Relaxed structures: Fm-3m BaSe(100) on I-42d MgGeP2(110)

6 cells of BaSe(100) on 3 of MgGeP2(110), with [001] along [1-11]; the film is strained by +3.5% and −4.8% in the plane and +0.4% along its normal. The learned potential PET-MAD placed the film on the substrate, for up to three pairs of terminations. DFT then relaxed up to 6 Å on each side of the interface, with the rest of the substrate held and the rest of the film rigid, and the same atoms of each slab alone.

The interface (36 Ba, 27 Ge, 27 Mg, 54 P and 36 Se atoms), relaxed in r2SCAN+rVV10:
180
Lattice="6.6733 0 0 1.495 19.3385 0 0 0 50.4" pbc="T T F"
P 4.838 3.839 7.11
P 3.112 10.285 7.11
P 1.386 16.732 7.11
P 2.571 0.843 7.482
P 0.845 7.289 7.482
P 5.792 13.735 7.482
Mg 5.187 6.226 7.787
Mg 3.461 12.672 7.787
Mg 1.735 19.118 7.787
Ge 2.943 3.086 7.913
Ge 1.217 9.532 7.913
Ge 6.164 15.979 7.913
Mg 5.795 3.228 9.42
P 1.49 4.101 9.366
Mg 4.069 9.674 9.42
P 6.437 10.548 9.366
Mg 2.343 16.12 9.42
P 4.711 16.994 9.366
Ge 1.638 6.43 9.498
Ge 6.585 12.876 9.498
Ge 4.859 19.322 9.498
P 5.569 0.72 9.683
P 3.842 7.166 9.683
P 2.116 13.612 9.683
P 2.239 0.699 11.426
P 7.186 7.145 11.426
P 5.46 13.591 11.426
Mg 2.468 3.22 11.569
Ge 4.971 6.443 11.58
Mg 7.415 9.666 11.569
Ge 3.245 12.889 11.58
Mg 5.689 16.112 11.569
Ge 1.519 19.335 11.58
P 4.855 4.115 11.652
P 3.129 10.561 11.652
P 1.403 17.007 11.652
P 5.698 0.903 13.472
P 3.972 7.349 13.472
P 2.246 13.795 13.472
Mg 3.337 0 13.594
Ge 5.81 3.223 13.594
Mg 1.611 6.446 13.594
Ge 4.084 9.669 13.594
Mg 6.558 12.892 13.594
Ge 2.358 16.115 13.594
P 1.349 3.932 13.717
P 6.296 10.378 13.717
P 4.57 16.824 13.717
P 4.686 3.932 15.503
P 2.96 10.378 15.503
P 7.907 16.824 15.503
Mg 0 0 15.626
Ge 2.474 3.223 15.626
Mg 4.947 6.446 15.626
Ge 0.748 9.669 15.626
Mg 3.221 12.892 15.626
Ge 5.695 16.115 15.626
P 2.361 0.903 15.748
P 0.635 7.349 15.748
P 5.582 13.795 15.748
P 1.498 4.126 17.535
P 6.445 10.572 17.535
P 4.719 17.018 17.535
Ge 3.337 0 17.657
Mg 5.81 3.223 17.657
Ge 1.611 6.446 17.657
Mg 4.084 9.669 17.657
Ge 6.558 12.892 17.657
Mg 2.358 16.115 17.657
P 5.549 0.709 17.78
P 3.823 7.155 17.78
P 2.096 13.601 17.78
P 2.147 0.769 19.518
P 7.193 7.103 19.611
Mg 0.823 9.63 19.634
Ge 3.25 12.847 19.632
P 5.449 13.582 19.581
Ge 6.629 0.006 19.711
Ge 4.957 6.409 19.71
Mg 5.666 16.113 19.66
Mg 2.376 3.301 19.825
P 4.806 4.091 19.828
P 3.191 10.519 19.832
P 1.337 17.021 19.764
P 2.252 13.803 21.487
P 5.625 0.87 21.626
Mg 3.231 0.103 21.659
P 4.101 7.261 21.715
Ge 4.243 9.593 21.726
Ge 2.312 16.122 21.66
Ge 5.748 3.182 21.774
Mg 1.665 6.447 21.819
P 6.448 10.424 21.834
Mg 6.615 12.942 21.764
P 4.473 16.92 21.776
P 1.267 3.946 22.14
Ge 5.828 15.689 23.065
Mg 3.617 12.681 23.174
Ge 1.205 9.368 23.27
P 7.847 16.644 23.6
P 4.626 3.711 23.727
P 2.208 0.562 23.833
P 3.292 10.23 23.759
Ge 2.465 2.785 23.85
Mg 5.258 6.226 23.902
Mg 7.888 19.214 23.886
P 5.714 13.713 24.032
P 0.845 7.381 24.078
Se 2.179 3.139 26.419
Se 7.091 19.081 26.532
Ba 5.574 2.955 26.689
Se 5.533 6.187 26.682
Ba 6.019 9.422 26.748
Ba 6.805 15.686 26.662
Ba 2.316 6.365 26.8
Ba 3.738 18.947 26.782
Ba 3.125 12.6 26.934
Se 3.463 15.805 26.927
Se 6.457 12.509 27.024
Se 2.686 9.456 27.084
Se 5.6 2.944 30.015
Ba 6.957 19.035 30.03
Ba 2.268 2.964 30.089
Se 2.426 6.143 30.089
Ba 5.767 6.193 30.068
Se 6.073 9.359 30.113
Ba 3.369 15.839 30.102
Se 6.707 15.863 30.08
Se 3.62 19.121 30.082
Ba 2.739 9.411 30.177
Se 3.078 12.631 30.164
Ba 6.41 12.614 30.155
Se 2.292 2.951 33.409
Ba 5.629 2.951 33.409
Ba 2.542 6.174 33.409
Se 5.878 6.174 33.409
Se 2.791 9.397 33.409
Ba 6.127 9.397 33.409
Ba 3.04 12.62 33.409
Se 6.377 12.62 33.409
Se 3.289 15.843 33.409
Ba 6.626 15.843 33.409
Ba 3.538 19.067 33.409
Se 6.875 19.067 33.409
Ba 2.292 2.951 36.727
Se 5.629 2.951 36.727
Se 2.542 6.174 36.727
Ba 5.878 6.174 36.727
Ba 2.791 9.397 36.727
Se 6.127 9.397 36.727
Se 3.04 12.62 36.727
Ba 6.377 12.62 36.727
Ba 3.289 15.843 36.727
Se 6.626 15.843 36.727
Se 3.538 19.067 36.727
Ba 6.875 19.067 36.727
Se 2.292 2.955 40.045
Se 5.878 6.178 40.045
Se 2.791 9.401 40.045
Se 6.376 12.624 40.045
Se 3.289 15.847 40.045
Se 6.875 19.07 40.045
Ba 5.633 2.954 40.051
Ba 2.546 6.177 40.051
Ba 6.131 9.4 40.051
Ba 3.044 12.623 40.051
Ba 6.63 15.846 40.051
Ba 3.542 19.069 40.051
Ba 2.295 2.953 43.286
Se 5.633 2.954 43.309
Se 2.545 6.177 43.309
Ba 5.881 6.176 43.286
Ba 2.793 9.399 43.286
Se 6.131 9.4 43.309
Se 3.043 12.623 43.309
Ba 6.379 12.622 43.286
Ba 3.292 15.845 43.286
Se 6.629 15.846 43.309
Se 3.542 19.069 43.309
Ba 6.877 19.068 43.286

The strained slab of Fm-3m BaSe(100) alone (36 Ba and 36 Se atoms), relaxed in r2SCAN+rVV10:
72
Lattice="6.6733 0 0 1.495 19.3385 0 0 0 30.24" pbc="T T F"
Se 2.297 2.927 6.88
Ba 5.632 2.926 6.903
Ba 2.545 6.149 6.903
Se 5.882 6.15 6.88
Se 2.795 9.373 6.88
Ba 6.13 9.372 6.903
Ba 3.043 12.595 6.903
Se 6.381 12.596 6.88
Se 3.293 15.819 6.88
Ba 6.629 15.818 6.903
Ba 3.541 19.041 6.903
Se 6.879 19.042 6.88
Ba 2.293 2.926 10.137
Se 5.629 2.927 10.143
Ba 5.879 6.149 10.137
Se 2.542 6.15 10.143
Ba 2.791 9.373 10.137
Se 6.128 9.373 10.143
Se 3.04 12.597 10.143
Ba 6.377 12.596 10.137
Ba 3.29 15.819 10.137
Se 6.626 15.82 10.143
Se 3.538 19.043 10.143
Ba 6.875 19.042 10.137
Se 2.292 2.925 13.461
Ba 5.629 2.925 13.461
Ba 2.542 6.148 13.461
Se 5.878 6.148 13.461
Se 2.791 9.371 13.461
Ba 6.127 9.371 13.461
Ba 3.04 12.594 13.461
Se 6.377 12.594 13.461
Se 3.289 15.817 13.461
Ba 6.626 15.817 13.461
Ba 3.538 19.04 13.461
Se 6.875 19.04 13.461
Ba 2.292 2.925 16.779
Se 5.629 2.925 16.779
Se 2.542 6.148 16.779
Ba 5.878 6.148 16.779
Ba 2.791 9.371 16.779
Se 6.127 9.371 16.779
Se 3.04 12.594 16.779
Ba 6.377 12.594 16.779
Ba 3.289 15.817 16.779
Se 6.626 15.817 16.779
Se 3.538 19.04 16.779
Ba 6.875 19.04 16.779
Se 2.292 2.929 20.097
Ba 5.633 2.927 20.102
Ba 2.546 6.15 20.102
Se 5.878 6.152 20.097
Se 2.791 9.375 20.097
Ba 6.131 9.373 20.102
Ba 3.044 12.596 20.102
Se 6.377 12.598 20.097
Se 3.289 15.821 20.097
Ba 6.63 15.819 20.102
Ba 3.542 19.042 20.102
Se 6.875 19.044 20.097
Ba 2.295 2.926 23.337
Ba 5.881 6.149 23.337
Ba 2.793 9.372 23.337
Ba 6.379 12.595 23.337
Ba 3.292 15.818 23.337
Ba 6.877 19.042 23.337
Se 5.633 2.927 23.36
Se 2.545 6.151 23.36
Se 6.131 9.374 23.36
Se 3.044 12.597 23.36
Se 6.629 15.82 23.36
Se 3.542 19.043 23.36
